Relaxed structures: amorphous SiO2/HfO2 with an oxide layer of 75% Ho and 25% B

Each slab has the added oxide between SiO2 below and HfO2 above. Learned potentials melted, quenched and relaxed it. DFT then relaxed only its middle, for up to 12 steps.

A slab (B2Hf24Ho6O108Si24), relaxed in r2SCAN:
164
Lattice="10.5 0 0 0 10.5 0 0 0 29" pbc="T T F"
O 4.412 6.795 5.252
O 7.144 5.593 5.353
O 6.762 8.245 5.391
O 9.366 8.758 5.4
O 7.743 0.365 5.586
O 1.712 7.989 5.582
O 9.973 4.476 5.834
O 1.966 5.513 5.788
Si 6.051 6.814 5.767
Si 2.872 6.86 5.972
Si 7.913 9.271 5.98
O 7.751 3.126 6.131
Si 8.308 4.665 6.157
Si 0.274 8.526 6.22
O 5.55 1.588 6.261
Si 7.18 1.645 6.461
Si 0.908 4.649 6.694
O 0.64 10.018 6.711
O 3.124 0.401 6.812
O 1.903 3.441 7.217
Si 4.538 0.977 7.379
O 5.881 6.712 7.379
O 10.245 7.582 7.419
O 3.268 7.054 7.55
O 8.402 5.485 7.554
O 7.734 9.245 7.629
Si 1.796 0.036 7.682
O 4.245 4.676 7.754
O 7.498 1.3 8.039
O 0.429 5.288 8.126
Si 4.544 6.226 8.137
Si 3.195 3.532 8.229
Si 9.655 6.299 8.204
O 5.365 10.351 8.23
O 4.045 2.17 8.337
O 9.682 3.089 8.294
O 1.057 1.199 8.577
Si 6.973 10.341 8.588
O 2.264 9.379 8.728
Si 10.39 2.143 9.261
O 4.809 6.61 9.659
O 3.142 4.003 9.835
O 9.409 6.613 9.758
O 10.217 9.501 9.976
Si 1.324 9.145 10.126
O 7.386 10.036 10.122
O 9.298 1.337 10.245
O 0.852 2.67 10.529
Si 9.013 10.344 10.663
O 1.128 7.645 10.78
Si 10.463 6.512 10.974
Si 3.884 4.141 11.248
O 0.889 5.218 11.187
Si 5.179 6.804 11.204
O 2.037 10.007 11.298
O 5.161 3.151 11.55
O 6.768 6.489 11.467
Si 1.11 3.715 11.649
O 4.918 8.257 11.775
O 4.28 5.586 11.858
Ho 5.965 10.052 12.093
O 9.364 6.365 12.219
O 8.667 10.028 12.191
B 2.62 0.2 12.299
O 3.968 0.55 12.332
O 2.677 3.574 12.262
O 7.602 4.17 12.325
Si 7.839 5.801 12.44
Si 6.374 3.178 12.7
O 6.801 1.65 12.98
O 0.229 3.444 12.984
O 1.899 0.726 13.369
Ho 3.681 2.196 13.837
O 5.466 3.702 14.002
O 7.56 6.099 14.021
O 6.556 9.556 14.126
Ho 8.392 0.229 14.161
Si 0.327 3.08 14.516
O 9.943 1.762 14.91
O 10.084 9.47 14.961
O 1.813 2.813 15.141
B 0.38 8.347 15.085
O 1.748 8.567 15.082
O 3.841 0.597 15.303
Ho 1.362 0.25 15.417
O 10.059 4.194 15.411
O 10.392 7.095 15.355
Hf 8.845 5.875 15.546
O 4.576 6.695 15.635
Hf 5.493 4.908 15.735
Ho 5.798 8.453 15.728
O 7.458 4.129 15.917
O 7.819 1.049 16.258
O 3.906 3.91 16.265
O 7.539 7.223 16.326
Hf 8.787 2.794 16.58
Si 4.029 0.517 16.892
Ho 2.508 7.384 16.898
O 4.122 9.377 17.153
Hf 2.216 3.445 17.27
O 0.275 2.413 17.435
O 2.776 1.393 17.465
O 5.358 1.228 17.559
O 1.489 5.365 17.611
O 1.165 8.906 17.596
O 9.003 5.351 17.715
O 5.962 5.442 17.758
O 6.569 8.92 17.957
Hf 7.381 0.4 18.142
Hf 7.491 6.877 18.279
O 8.344 2.282 18.52
O 9.178 10.348 18.731
O 3.817 7.171 18.761
O 3.464 3.64 18.945
Hf 0.047 5.586 19.091
O 9.187 7.418 19.13
Hf 4.816 8.889 19.245
Hf 0.119 8.951 19.216
Hf 10.204 1.795 19.288
Hf 4.77 5.261 19.334
Hf 4.569 1.865 19.429
O 3.773 0.05 19.576
O 0.594 3.679 19.718
O 0.92 0.273 19.819
O 6.273 0.377 19.819
O 5.875 3.61 19.838
O 1.098 7.149 19.792
O 6.158 7.087 19.824
O 4.959 1.932 21.44
O 10.213 1.931 21.416
O 4.958 5.432 21.439
O 10.212 5.43 21.416
O 4.958 8.931 21.44
O 10.211 8.93 21.416
O 2.241 1.924 21.625
O 7.486 1.934 21.624
O 2.24 5.426 21.623
O 7.485 5.431 21.624
O 2.241 8.927 21.625
O 7.483 8.932 21.626
Hf 1.127 0.176 21.904
Hf 6.371 0.182 21.921
Hf 1.126 3.676 21.901
Hf 6.371 3.681 21.922
Hf 1.126 7.177 21.901
Hf 6.371 7.18 21.921
Hf 3.706 1.925 23.023
Hf 8.963 1.931 23.004
Hf 3.705 5.426 23.021
Hf 8.963 5.43 23.003
Hf 3.706 8.925 23.023
Hf 8.962 8.93 23.004
O 2.558 0.175 23.444
O 5.001 0.179 23.396
O 7.815 0.183 23.439
O 10.254 0.18 23.372
O 2.558 3.676 23.439
O 5.002 3.679 23.397
O 7.817 3.682 23.44
O 10.257 3.677 23.372
O 2.558 7.175 23.439
O 5.002 7.177 23.396
O 7.816 7.18 23.438
O 10.255 7.181 23.37

A slab (B2Hf24Ho6O108Si24), relaxed in r2SCAN:
164
Lattice="10.5 0 0 0 10.5 0 0 0 29" pbc="T T F"
O 4.008 6.889 5.203
O 0.987 2.714 5.341
O 1.86 5.415 5.33
O 1.375 8.033 5.387
O 0.278 0.039 5.534
O 5.607 4.732 5.574
O 6.736 7.254 5.588
O 9.162 8.438 5.741
Si 2.464 6.873 5.8
O 5.872 1.86 5.924
Si 5.41 6.345 5.897
Si 0.933 4.253 5.963
Si 0.179 8.973 6.04
O 9.908 4.815 6.068
Si 1.073 1.298 6.193
O 6.916 9.828 6.187
O 2.594 0.757 6.414
Si 6.163 3.413 6.391
O 7.766 3.491 6.409
Si 7.649 8.38 6.379
Si 6.219 0.589 6.921
Si 8.824 4.387 7.209
O 2.664 7.051 7.42
O 1.383 4.031 7.492
O 5.21 6.527 7.496
O 4.829 0.07 7.617
O 0.377 8.959 7.639
O 0.527 1.597 7.723
Si 3.307 0.58 7.869
O 5.564 3.476 7.891
O 8.032 5.595 7.889
O 7.292 1.156 8.033
O 7.77 8.082 7.989
Si 3.836 6.4 8.347
O 9.531 3.603 8.449
O 3.392 2.081 8.492
Si 0.557 3.048 8.471
O 3.46 4.846 8.47
Si 4.21 3.451 8.755
O 2.446 10.055 8.831
Si 7.885 6.804 8.968
Si 1.089 9.234 9.048
Si 7.406 0.667 9.611
O 3.986 7.204 9.694
O 6.569 6.708 9.925
O 1.101 2.989 9.981
O 9.152 6.787 9.979
O 1.358 8.025 10.036
O 8.174 9.727 9.974
O 0.282 10.293 10.038
O 5.95 0.583 10.304
O 8.605 1.484 10.444
O 4.553 3.613 10.378
Si 5.252 7.22 10.68
Si 9.365 0.045 10.778
O 2.386 4.972 11.14
Si 1.104 3.942 11.301
O 5.271 8.651 11.345
O 10.221 4.767 11.359
Si 3.924 4.584 11.514
Si 9.531 6.241 11.472
Si 5.429 10.271 11.662
O 4.782 6.032 11.777
Ho 1.167 8.784 11.96
O 4.018 0.431 12.079
O 8.141 6.123 12.319
O 9.744 10.124 12.295
O 0.026 7.135 12.353
O 1.332 3.128 12.679
O 6.567 10.252 12.776
O 3.915 4.057 13.034
O 2.894 8.181 13.328
Ho 3.45 1.819 13.583
O 6.528 4.388 14.04
Ho 4.166 6.155 14.038
Ho 8.203 10.357 13.982
O 7.934 1.98 14.077
Hf 7.808 5.94 14.202
B 3.168 8.856 14.47
O 5.266 2.076 14.599
Si 6.672 2.849 14.554
Ho 0.858 4.139 14.599
O 8.728 7.831 14.782
O 3.224 10.188 14.782
O 9.215 4.648 14.853
O 6.001 6.745 15.099
O 1.758 2.168 15.178
O 2.49 5.475 15.247
O 3.483 8.011 15.572
O 0.359 0.285 15.879
O 7.204 10.201 15.891
B 1.23 1.319 16.094
O 7.075 3.064 16.217
O 0.287 6.742 16.188
Si 9.329 7.436 16.23
O 8.201 6.223 16.658
O 0.321 3.866 16.803
Hf 8.797 4.012 16.818
Hf 2.186 6.759 16.79
Ho 3.814 9.862 16.904
Hf 7.04 1.127 17.086
Hf 6.122 6.915 17.082
O 9.473 8.641 17.3
O 9.05 1.927 17.428
O 4.991 1.131 17.521
O 1.611 1.404 17.48
O 4.129 6.488 17.457
O 1.929 8.852 17.65
O 5.595 8.759 17.762
Hf 0.296 10.013 17.783
O 6.019 5.154 18.062
Hf 1.43 3.395 18.38
O 2.052 5.425 18.434
O 3.394 3.241 18.824
O 8.511 4.275 18.809
O 7.793 10.401 18.789
O 6.919 2.154 19.065
Hf 4.081 5.304 19.128
O 7.499 7.217 19.076
Hf 4.98 1.945 19.344
Hf 8.926 1.828 19.416
Hf 6.611 9.029 19.46
O 10.304 0.289 19.629
Hf 7.147 5.359 19.701
O 0.104 3.167 19.805
O 5.206 0.011 19.977
O 5.422 3.907 20.049
O 5.16 6.83 19.992
O 3.731 1.833 21.566
O 8.982 1.836 21.555
O 3.731 5.332 21.567
O 8.985 5.338 21.552
O 3.727 8.84 21.567
O 8.981 8.847 21.552
O 1.013 1.837 21.758
O 6.259 1.834 21.76
O 1.014 5.334 21.754
O 6.259 5.337 21.753
O 1.01 8.838 21.759
O 6.257 8.837 21.754
Hf 5.143 0.086 22.05
Hf 10.397 0.089 22.04
Hf 5.146 3.585 22.047
Hf 10.399 3.585 22.037
Hf 5.145 7.086 22.047
Hf 10.4 7.086 22.036
Hf 7.737 1.835 23.143
Hf 7.735 5.337 23.137
Hf 7.734 8.837 23.139
Hf 2.483 1.834 23.152
Hf 2.482 5.332 23.15
Hf 2.481 8.835 23.153
O 3.779 0.085 23.528
O 9.03 0.089 23.515
O 3.779 3.581 23.523
O 9.03 3.587 23.508
O 3.78 7.084 23.523
O 9.032 7.089 23.505
O 1.335 0.087 23.573
O 6.589 0.084 23.572
O 1.335 3.586 23.574
O 6.59 3.589 23.568
O 1.337 7.083 23.568
O 6.591 7.088 23.567

A slab (B2Hf24Ho6O108Si24), relaxed in r2SCAN:
164
Lattice="10.5 0 0 0 10.5 0 0 0 29" pbc="T T F"
O 7.545 0.778 5.188
O 10.329 0.141 5.304
O 1.851 8.677 5.416
O 4.796 1.503 5.532
O 2.401 5.958 5.633
O 2.276 0.732 5.682
O 6.737 3.185 5.7
Si 8.825 0.057 5.916
Si 6.364 1.635 5.945
O 4.416 7.71 5.917
O 8.548 8.969 5.911
Si 1.202 10.078 6.009
O 6.147 5.694 6.112
Si 2.773 7.508 6.069
O 2.776 3.269 6.192
Si 3.366 1.736 6.298
O 0.393 4.509 6.648
Si 2.027 4.667 6.601
Si 6.69 4.343 6.812
O 9.346 6.672 6.852
Si 5.548 6.995 6.873
Si 8.456 7.984 7.177
O 8.913 0.657 7.448
O 8.212 4.478 7.355
O 6.854 7.806 7.385
O 6.475 1.238 7.527
Si 9.656 5.201 7.463
O 0.888 9.844 7.599
O 2.497 7.604 7.668
O 3.584 1.217 7.814
O 5.593 3.934 7.954
O 2.55 5.073 8.089
O 4.798 6.534 8.233
Si 7.773 1.135 8.51
O 9.142 8.653 8.481
Si 3.217 6.475 8.579
Si 0.05 9.358 8.902
O 10.115 5.268 9.011
O 8.239 2.538 9.177
Si 3.855 1.7 9.334
O 0.727 8.003 9.445
Si 5.459 3.381 9.483
O 3.824 3.347 9.621
O 5.475 1.719 9.692
O 7.71 0.126 9.824
O 0.155 10.448 10.063
O 2.852 6.831 10.16
O 2.934 0.881 10.359
O 6.571 3.939 10.538
Si 9.616 5.589 10.527
Si 8.019 3.135 10.676
Si 1.377 7.337 10.731
O 8.369 6.511 10.854
O 9.208 4.104 11.169
O 0.476 6.104 11.257
Si 7.911 0.301 11.441
Si 0.322 9.996 11.631
O 8.03 1.907 11.73
O 2.268 3.031 11.719
Si 2.535 1.442 11.84
O 1.2 8.598 11.819
O 9.236 10.03 12.068
O 1.203 0.646 12.346
O 6.619 10.298 12.295
O 3.777 1.225 12.826
Ho 7.401 6.401 12.806
O 2.541 5.544 12.893
Si 2.424 3.978 13.021
O 5.47 5.649 13.269
O 6.059 8.193 13.797
Si 6.155 9.805 13.765
O 1.09 3.517 13.895
Ho 3.877 6.865 13.891
O 3.707 3.408 13.992
O 7.892 4.618 14
O 8.73 7.371 14.249
Si 4.274 1.718 14.341
Hf 9.593 3.787 14.487
O 4.828 10.424 14.472
O 5.829 2.162 14.852
O 7.339 10.081 14.896
Ho 5.732 4.427 15.004
O 8.922 2.149 15.307
O 3.26 8.124 15.545
O 3.227 1.584 15.601
Hf 7.656 8.074 15.563
O 3.649 5.488 15.667
O 10.461 4.846 15.808
Ho 2.075 3.719 15.919
O 6.425 6.5 15.947
Hf 7.418 1.202 16.21
Ho 3.704 10.033 16.381
Hf 3.196 6.806 17.184
O 5.765 4.04 17.278
O 8.43 7.476 17.328
O 8.691 10.149 17.254
O 5.851 0.514 17.42
O 0.863 2.604 17.367
O 1.379 7.749 17.4
Ho 10.316 6.102 17.648
O 8.466 4.83 17.748
O 1.883 5.077 17.695
O 4.499 8.567 17.726
O 1.76 0.097 17.94
O 8.315 2.052 17.9
Hf 6.806 5.933 17.853
Hf 10.169 1.088 18.029
O 4.803 6.091 18.449
B 6.152 0.713 18.773
B 2.646 0.708 18.885
O 2.978 2.021 18.938
Hf 8.475 8.805 19.003
Hf 4.965 3.679 19.127
Hf 8.577 3.54 19.246
Hf 1.465 3.604 19.171
Hf 1.345 8.695 19.181
O 5.941 1.937 19.315
O 6.87 7.464 19.316
O 10.101 7.655 19.328
O 2.889 7.45 19.507
Hf 4.852 7.893 19.502
O 6.707 10.18 19.542
O 10.243 2.288 19.601
O 10.263 4.81 19.585
O 10.138 10.151 19.557
O 6.724 4.633 19.693
O 3.131 10.225 19.71
O 3.204 4.477 19.786
O 1.426 3.659 21.344
O 4.927 3.659 21.342
O 8.429 3.661 21.34
O 1.419 8.91 21.337
O 4.928 8.909 21.337
O 8.438 8.911 21.337
O 1.426 0.937 21.531
O 4.927 0.934 21.533
O 8.429 0.937 21.528
O 1.424 6.185 21.533
O 4.926 6.184 21.534
O 8.427 6.186 21.529
Hf 3.174 5.069 21.827
Hf 6.677 5.07 21.824
Hf 10.175 5.068 21.824
Hf 3.174 10.323 21.82
Hf 6.68 10.322 21.818
Hf 10.177 10.318 21.822
Hf 1.426 2.403 22.926
Hf 4.927 2.406 22.923
Hf 8.429 2.404 22.922
Hf 1.423 7.657 22.921
Hf 4.926 7.656 22.92
Hf 8.428 7.656 22.92
O 3.176 1.257 23.348
O 6.678 1.257 23.346
O 10.177 1.253 23.349
O 3.177 3.699 23.299
O 6.678 3.698 23.295
O 10.172 3.696 23.298
O 3.175 6.51 23.349
O 6.677 6.508 23.347
O 10.174 6.505 23.349
O 3.173 8.949 23.288
O 6.679 8.949 23.288
O 10.177 8.948 23.3

A slab (B2Hf24Ho6O108Si24), relaxed in r2SCAN:
164
Lattice="10.5 0 0 0 10.5 0 0 0 29" pbc="T T F"
O 3.939 5.173 5.231
O 6.318 6.711 5.208
O 8.316 8.392 5.387
O 9.181 1.003 5.528
O 1.421 1.264 5.462
O 1.202 4.577 5.526
O 3.978 0.631 5.663
O 8.992 4.563 5.725
O 10.44 6.802 5.734
O 5.67 9.144 5.695
O 0.269 9.429 5.663
O 6.534 1.057 5.887
Si 5.37 5.598 5.9
Si 0.126 0.5 6.045
Si 6.825 8.054 5.969
O 6.305 4.277 6.056
Si 2.709 4.539 6.119
Si 9.786 8.22 6.093
Si 10.389 5.257 6.207
Si 5.329 0.082 6.337
Si 2.78 1.459 6.331
O 3.137 3.019 6.416
Si 7.97 1.132 6.61
Si 7.769 4.099 6.715
O 8.038 2.604 7.245
O 4.993 6.322 7.3
O 2.613 5.385 7.503
O 7.034 8.044 7.598
O 0.086 0.824 7.658
O 9.595 8.329 7.708
O 8.042 10.459 7.721
O 2.591 0.856 7.832
O 10.423 5.112 7.842
O 5.168 0.045 7.96
O 7.86 4.992 8.064
Si 3.793 6.082 8.344
Si 8.206 8.943 8.287
Si 1.27 0.757 8.759
O 3.476 7.617 8.816
Si 9.235 4.966 8.934
Si 4.756 0.771 9.356
O 1.394 9.78 9.445
O 3.932 2.185 9.523
O 9.658 3.634 9.727
O 4.303 5.342 9.704
O 0.803 1.675 9.943
O 8.026 8.797 9.885
O 9.164 6.137 10.035
Si 3.986 8.491 10.082
O 3.919 10.099 10.069
O 6.125 1.009 10.167
O 0.587 7.497 10.244
O 5.53 8.167 10.409
O 1.888 3.776 10.536
Si 0.401 3.088 10.578
B 9.904 7.044 10.796
Si 1.353 8.83 10.771
Si 3.147 2.756 10.851
Si 6.949 8.574 11.088
Si 4.861 5.034 11.179
O 2.873 8.171 11.244
O 6.486 5.011 11.383
O 8.104 1.739 11.565
Si 6.704 0.973 11.679
O 4.18 3.691 11.688
O 2.79 1.527 11.805
O 9.511 7.494 11.985
O 7.08 9.903 12.002
O 10.424 2.985 12.106
O 0.898 9.609 12.069
O 7.019 7.501 12.298
O 4.715 6.159 12.449
Si 9.099 2.23 12.747
Si 6.441 6.055 12.655
O 5.651 1.4 12.817
Hf 3.792 0.872 13.366
Ho 9.849 9.147 13.395
O 9.707 0.944 13.518
O 8.32 3.29 13.617
Ho 3.23 7.552 13.776
O 3.86 9.482 13.812
O 6.972 5.704 14.104
O 1.048 7.692 14.273
O 9.188 7.372 14.726
O 2.759 1.688 14.76
Ho 9.004 4.779 14.865
B 0.049 7.08 14.973
Ho 0.644 1.311 15.179
O 4.537 6.837 15.465
O 10.107 9.934 15.624
Ho 7.105 7.247 15.708
O 10.009 3.051 15.824
O 0.229 6.035 15.835
O 8.096 5.574 16.696
O 8.394 8.169 17.318
O 5.612 4.708 17.439
Hf 4.425 6.429 17.399
O 5.818 8.192 17.42
O 3.187 0.876 17.51
O 0.545 1.135 17.468
O 8.465 1.083 17.482
O 5.71 0.978 17.595
O 0.418 8.164 17.61
Hf 9.652 9.865 17.561
Ho 4.404 2.806 17.716
Hf 9.742 6.473 17.716
Hf 9.709 2.694 17.753
O 2.931 5.184 17.841
O 3.252 8.043 17.896
O 10.467 4.599 17.956
Hf 4.384 9.846 18.047
O 8.074 3.121 18.888
Hf 7.084 1.156 19.002
Hf 6.872 4.752 19.023
Hf 1.853 1.105 19.069
Hf 1.582 4.507 19.117
Hf 7.106 8.154 19.063
Hf 1.685 8.307 19.13
O 2.845 2.884 19.164
O 8.229 6.365 19.212
O 8.176 9.855 19.224
O 0.376 2.729 19.545
O 5.662 2.923 19.521
O 5.576 6.447 19.459
O 0.713 6.452 19.516
O 0.416 9.937 19.459
O 2.982 9.921 19.529
O 5.679 9.825 19.575
O 1.579 1.137 21.195
O 6.83 1.138 21.197
O 1.58 4.647 21.192
O 6.83 4.643 21.196
O 1.582 8.144 21.194
O 6.831 8.144 21.196
O 4.303 1.147 21.39
O 9.552 1.148 21.39
O 4.303 4.647 21.391
O 9.551 4.647 21.389
O 4.303 8.146 21.389
O 9.554 8.145 21.39
Hf 0.166 2.898 21.679
Hf 5.417 2.897 21.683
Hf 0.168 6.397 21.677
Hf 5.418 6.398 21.68
Hf 0.168 9.897 21.677
Hf 5.418 9.896 21.679
Hf 2.832 1.144 22.779
Hf 8.083 1.144 22.781
Hf 2.831 4.646 22.779
Hf 8.083 4.646 22.781
Hf 2.832 8.145 22.779
Hf 8.084 8.145 22.78
O 1.54 2.898 23.148
O 3.98 2.896 23.207
O 6.79 2.896 23.154
O 9.231 2.897 23.206
O 1.539 6.398 23.151
O 3.98 6.396 23.204
O 6.79 6.4 23.152
O 9.231 6.394 23.205
O 1.539 9.896 23.151
O 3.98 9.896 23.203
O 6.79 9.897 23.152
O 9.231 9.895 23.203

A slab (B2Hf24Ho6O108Si24), relaxed in r2SCAN:
164
Lattice="10.5 0 0 0 10.5 0 0 0 29" pbc="T T F"
O 1.486 5.811 5.136
O 1.448 0.438 5.429
O 2.027 2.975 5.391
O 0.643 8.482 5.492
O 9.312 0.175 5.81
O 3.98 1.221 5.807
Si 1.259 4.335 5.849
O 10.128 4.132 5.888
O 6.756 0.891 5.972
Si 1.515 7.2 6.045
Si 2.407 1.551 6.125
O 5.111 9.277 6.053
Si 0.287 9.986 6.051
O 3.102 7.544 6.258
Si 5.26 0.381 6.378
Si 8.188 0.898 6.784
Si 4.492 8.036 6.936
O 8.543 2.497 7.111
Si 9.067 4.085 7.144
O 7.865 5.227 7.065
O 5.612 6.841 7.132
O 1.867 4.511 7.352
O 0.76 6.857 7.451
O 0.387 9.993 7.675
O 2.063 1.444 7.755
Si 6.961 6.324 7.931
O 5.217 0.581 7.978
O 8.077 10.421 8.13
Si 0.943 5.465 8.272
O 10.018 4.666 8.395
O 7.754 7.709 8.363
O 4.125 8.691 8.393
Si 0.948 0.635 8.676
Si 7.724 9.182 9.038
Si 4.861 9.972 9.086
O 6.688 5.787 9.498
O 0.191 1.709 9.592
O 1.598 5.387 9.715
O 6.252 9.377 9.688
O 1.393 10.11 9.911
O 8.837 9.485 10.158
O 4.013 0.112 10.275
O 1.545 7.636 10.677
Si 7.253 6.188 10.985
O 8.534 7.165 10.957
O 9.841 3.352 11.133
Si 1.448 6.097 11.145
Si 0.481 2.195 11.166
Si 1.238 9.119 11.161
O 2.033 2.72 11.306
Si 8.89 8.648 11.518
O 7.841 4.901 11.799
Si 3.861 10.298 11.844
O 0.043 5.722 11.875
O 2.723 5.672 12.047
Si 9.45 4.542 12.114
O 6.181 6.879 12.059
O 10.373 8.963 12.062
O 2.403 9.602 12.216
O 4.542 3.609 12.307
O 5.022 9.287 12.26
O 0.147 1.252 12.458
Si 3.199 2.795 12.512
O 7.686 9.05 12.512
O 3.651 1.152 12.665
Si 6.227 8.374 12.84
B 2.866 6.157 13.328
O 9.427 3.985 13.612
O 2.021 7.182 13.648
Ho 5.85 4.61 13.769
O 2.396 2.922 13.919
Ho 1.76 0.494 14.109
O 6.82 2.574 14.071
Ho 8.889 1.723 14.159
O 3.748 5.58 14.202
O 6.062 8.302 14.415
O 5.146 0.613 14.905
O 10.184 6.668 14.857
Si 1.113 7.393 15.009
Si 5.77 2.073 15.232
O 7.434 5.56 15.203
O 0.883 8.988 15.191
O 0.138 1.082 15.33
O 4.783 3.377 15.328
O 8.185 10.272 15.279
Hf 9.292 4.981 15.444
Hf 2.857 4.332 15.693
Hf 6.363 9.737 15.794
O 8.969 2.977 15.938
O 0.829 4.211 15.922
O 2.758 0.132 16.054
O 1.976 6.596 16.138
O 2.5 2.434 16.534
O 6.554 1.71 16.613
Ho 9.845 9.802 16.635
B 3.18 1.271 16.684
Hf 0.354 2.471 16.818
O 6.257 8.528 17.306
O 3.417 4.945 17.536
Ho 7.313 6.539 17.537
O 6.397 4.525 17.608
O 9.026 4.83 17.626
O 9.065 7.988 17.627
O 4.02 0.996 17.721
O 9.069 1.307 17.755
Hf 7.586 2.987 17.826
O 3.726 8.203 17.835
O 0.922 0.578 18.041
Hf 2.568 9.829 18.076
Hf 2.448 6.622 18.176
O 1.153 8.447 18.297
O 0.563 3.066 18.76
O 0.789 6.141 19.217
O 6.269 2.601 19.29
Ho 4.904 4.574 19.269
O 6.107 6.598 19.289
Hf 9.975 4.673 19.438
Hf 9.981 7.936 19.379
Hf 5.123 8.27 19.394
Hf 10.063 1.246 19.465
Hf 4.94 1.21 19.551
O 6.016 10.006 19.616
O 9.369 9.862 19.806
O 8.789 2.929 19.859
O 8.789 6.362 19.901
O 3.536 6.489 19.873
O 3.374 9.972 19.876
O 3.669 2.807 19.973
O 4.748 1.145 21.563
O 9.995 1.154 21.551
O 4.752 4.647 21.561
O 9.997 4.652 21.555
O 4.752 8.139 21.566
O 9.999 8.149 21.556
O 2.221 1.14 21.747
O 2.221 4.639 21.749
O 7.467 1.155 21.755
O 7.47 4.657 21.76
O 2.225 8.139 21.754
O 7.47 8.152 21.758
Hf 3.338 2.892 22.04
Hf 8.583 2.904 22.04
Hf 3.34 6.388 22.044
Hf 8.585 6.403 22.044
Hf 3.338 9.891 22.045
Hf 8.582 9.904 22.038
Hf 0.748 1.142 23.135
Hf 5.999 1.15 23.149
Hf 0.749 4.64 23.138
Hf 0.75 8.14 23.14
Hf 5.999 4.65 23.151
Hf 6.001 8.147 23.153
O 4.705 2.899 23.518
O 9.955 2.9 23.511
O 4.702 6.391 23.526
O 9.953 6.398 23.517
O 4.702 9.897 23.524
O 9.952 9.903 23.509
O 1.897 2.888 23.562
O 7.148 2.901 23.571
O 1.894 6.387 23.563
O 7.147 6.403 23.576
O 1.893 9.89 23.562
O 7.145 9.901 23.568

A slab (B2Hf24Ho6O108Si24), relaxed in r2SCAN:
164
Lattice="10.5 0 0 0 10.5 0 0 0 29" pbc="T T F"
O 3.78 10.468 5.11
O 1.109 0.936 5.188
O 9.047 0.356 5.399
O 6.567 9.819 5.369
O 8.426 7.992 5.527
Si 2.573 0.771 5.869
Si 8.095 9.594 5.901
Si 10.237 1.318 6.023
O 10.096 2.97 6.034
O 6.473 6.124 6.025
Si 5.128 10.182 6.034
O 3.135 2.263 6.208
O 8.878 5.301 6.272
Si 7.968 6.648 6.383
O 5.051 3.951 6.553
O 5.435 1.147 6.716
O 4.681 8.892 6.919
Si 4.541 2.48 7.004
Si 9.962 4.317 6.996
Si 5.628 5.337 7.176
O 0.673 5.413 7.275
O 2.347 10.496 7.305
O 8.275 9.634 7.513
O 10.433 0.871 7.578
O 2.32 7.533 7.694
O 4.578 6.407 7.784
Si 3.906 7.888 7.933
O 7.896 7.128 7.952
Si 0.96 6.769 8.169
O 10.276 7.886 8.157
Si 1.273 0.52 8.409
O 9.624 3.639 8.443
O 6.603 4.826 8.375
Si 8.754 8.41 8.465
O 4.354 2.448 8.61
O 2.152 1.545 9.343
O 4.138 8.401 9.435
O 0.918 9.884 9.47
O 1.203 6.198 9.686
O 7.597 2.308 9.817
Si 3.684 1.733 9.855
Si 8.862 3.462 9.918
Si 6.59 5.277 9.941
O 8.593 8.745 10.007
O 5.052 0.772 10.256
O 8.105 4.872 10.323
O 6.021 6.749 10.315
Si 6.617 1.352 10.698
O 5.484 4.391 10.745
Si 4.67 7.586 10.754
O 9.879 3.103 11.105
Si 1.735 6.729 11.114
Si 1.073 9.775 11.088
O 3.567 2.674 11.195
O 3.37 6.632 11.198
O 7.444 0.139 11.322
O 1.172 8.195 11.385
Si 8.654 9.533 11.433
O 10.108 10.275 11.631
O 2.402 10.478 11.649
Si 4.919 3.366 11.789
O 5.058 8.62 11.886
O 6.031 2.18 11.997
O 0.996 5.841 12.318
O 8.397 8.572 12.659
Ho 4.233 10.375 12.671
Ho 0.339 3.391 12.998
O 7.845 5.078 13.105
O 4.608 3.824 13.312
O 1.327 1.666 13.766
Si 1.038 6.281 13.947
Ho 8.059 7.049 14.012
O 1.761 7.685 14.175
Si 7.84 4.089 14.332
O 4.135 8.969 14.351
O 4.645 1.325 14.541
Si 5.159 2.838 14.492
O 6.806 2.779 14.452
O 9.233 3.259 14.539
O 1.639 4.832 14.463
B 1.052 0.777 14.711
O 10.092 6.402 14.703
B 4.851 7.864 14.714
O 6.189 7.853 14.868
O 4.094 6.857 15.293
O 10.367 0.712 15.422
O 1.971 10.404 15.379
O 7.319 4.978 15.625
Hf 2.691 8.488 15.827
O 4.73 3.562 15.891
Ho 8.422 1.604 15.966
O 6.912 0.015 16.081
Ho 3.082 5.172 16.062
O 8.347 7.682 16.159
O 1.709 6.792 16.663
Ho 4.996 0.971 16.845
Hf 10.14 6.976 16.849
Hf 6.733 8.716 16.758
O 4.609 9.117 16.934
Hf 6.318 4.378 17.223
Hf 0.908 0.305 17.299
O 10.364 9.079 17.312
O 6.696 2.487 17.351
O 9.194 5.341 17.596
O 2.904 1.59 17.682
O 9.729 1.676 17.66
O 4.506 5.276 17.766
O 2.328 9.303 17.782
O 7.983 9.175 18.311
O 5.529 10.468 18.936
O 6.758 5.31 19.028
O 10.332 7.109 18.969
Hf 3.848 9.144 19.046
O 5.671 7.847 19.064
O 0.485 0.178 19.34
Hf 9.804 9.023 19.346
O 1.04 2.853 19.488
Hf 8.819 5.673 19.466
Hf 9.789 1.997 19.62
Hf 2.837 2.212 19.573
Hf 4.79 5.854 19.646
Hf 6.817 9.303 19.91
O 8.833 3.758 20.103
O 3.711 3.982 20.059
O 3.446 7.349 20.058
O 8.492 0.237 20.184
O 3.231 0.291 20.16
O 8.252 7.585 20.228
O 4.757 2.123 21.786
O 10.004 2.123 21.781
O 4.756 5.624 21.787
O 10.007 5.619 21.779
O 4.759 9.12 21.785
O 10.006 9.12 21.781
O 2.231 2.125 21.983
O 7.477 2.124 21.974
O 2.229 5.626 21.981
O 7.479 5.626 21.974
O 2.229 9.127 21.983
O 7.481 9.124 21.975
Hf 3.345 0.375 22.274
Hf 8.594 0.375 22.262
Hf 3.345 3.877 22.271
Hf 8.594 3.875 22.261
Hf 3.343 7.377 22.273
Hf 8.595 7.375 22.262
Hf 0.758 2.124 23.367
Hf 6.011 2.122 23.368
Hf 0.757 5.622 23.367
Hf 6.012 5.625 23.368
Hf 0.756 9.123 23.368
Hf 6.013 9.121 23.368
O 4.719 0.373 23.743
O 9.965 0.374 23.736
O 4.718 3.877 23.744
O 9.964 3.875 23.735
O 4.717 7.379 23.743
O 9.964 7.375 23.736
O 1.905 0.375 23.798
O 7.16 0.373 23.79
O 1.906 3.875 23.795
O 7.158 3.875 23.787
O 1.903 7.375 23.796
O 7.16 7.373 23.791
